Crystal record: TlInSe2O6F2 (Pm)

This crystal was derived from InSeO3F (P21/m; itself a constructed crystal) by replacing 50% of the In by Tl in an ordered pattern.

Method
We optimised the atoms and lattice with plane-wave r2SCAN, keeping the symmetry. For comparison we relaxed it with the hybrid HSE06 and PBEsol.

Computing times, on virtual CPUs of a shared AMD EPYC server
Method | k-points | One run
r2SCAN | 6×4×4 | 1.7 min on 1 CPU
PBEsol | 6×4×4 | 56 s on 1 CPU
r2SCAN+D3(BJ)-ATM | 6×4×4 | 51 s on 1 CPU
HSE06 | 4×3×3 | 2 min on 1 CPU
HSEsol+SOC | 4×3×3 | 4.2 min on 4 CPUs
One run is the wall time to compute the 12-atom cell from scratch, at fixed geometry with those k-points, plus any analysis of its bands, orbitals and charges, which differs between methods. Semilocal runs correct the energies, forces and stresses of HSE06 and HSEsol+SOC for a coarse k-mesh, and a single run's time leaves them out.

A machine-learned potential finds that this structure, once disturbed, distorts and gains at least 5 meV per atom. Spin-orbit coupling is left out of the properties listed below, though the crystal holds Tl. The HSE06 k-mesh is coarse, which can put its gap about 0.05 eV off.

Properties
Property | Method and value
Band gap (eV) | r2SCAN gives 2.18, HSE06 gives 3.11, PBEsol gives 1.79
Formation energy (eV/atom) | r2SCAN gives −1.305, HSE06 gives −1.189, PBEsol gives −1.221
Volume per atom (Å³) | r2SCAN gives 15.59, HSE06 gives 15.63, PBEsol gives 15.52
Harmonic-mean electron mass (m_e) | r2SCAN gives 0.620, HSE06 gives 0.591, PBEsol gives 0.668

In r2SCAN the gap is indirect; the valence edge is mainly O p.

Stability
At 0 K, r2SCAN finds a vibration that is very soft or unstable, though the hybrid HSEsol+SOC in a DFT program finds no imaginary vibration at the zone centre.

Structure
The crystal is monoclinic (Pm). Its primitive cell in POSCAR format:
TlInSe2O6F2
1.0
4.3418 0 -0.0584
0 6.8869 0
-0.7779 0 6.2653
O F Se Tl In
6 2 2 1 1
Direct
0.1339 0.75 0.4879
0.8881 0.25 0.5228
0.0533 0.0773 0.1768
0.9283 0.9284 0.8137
0.9283 0.5716 0.8137
0.0533 0.4227 0.1768
0.5557 0.75 0.161
0.4538 0.25 0.859
0.8269 0.75 0.6245
0.1745 0.25 0.3682
0.0528 0.75 0.1265
0.9511 0.25 0.8692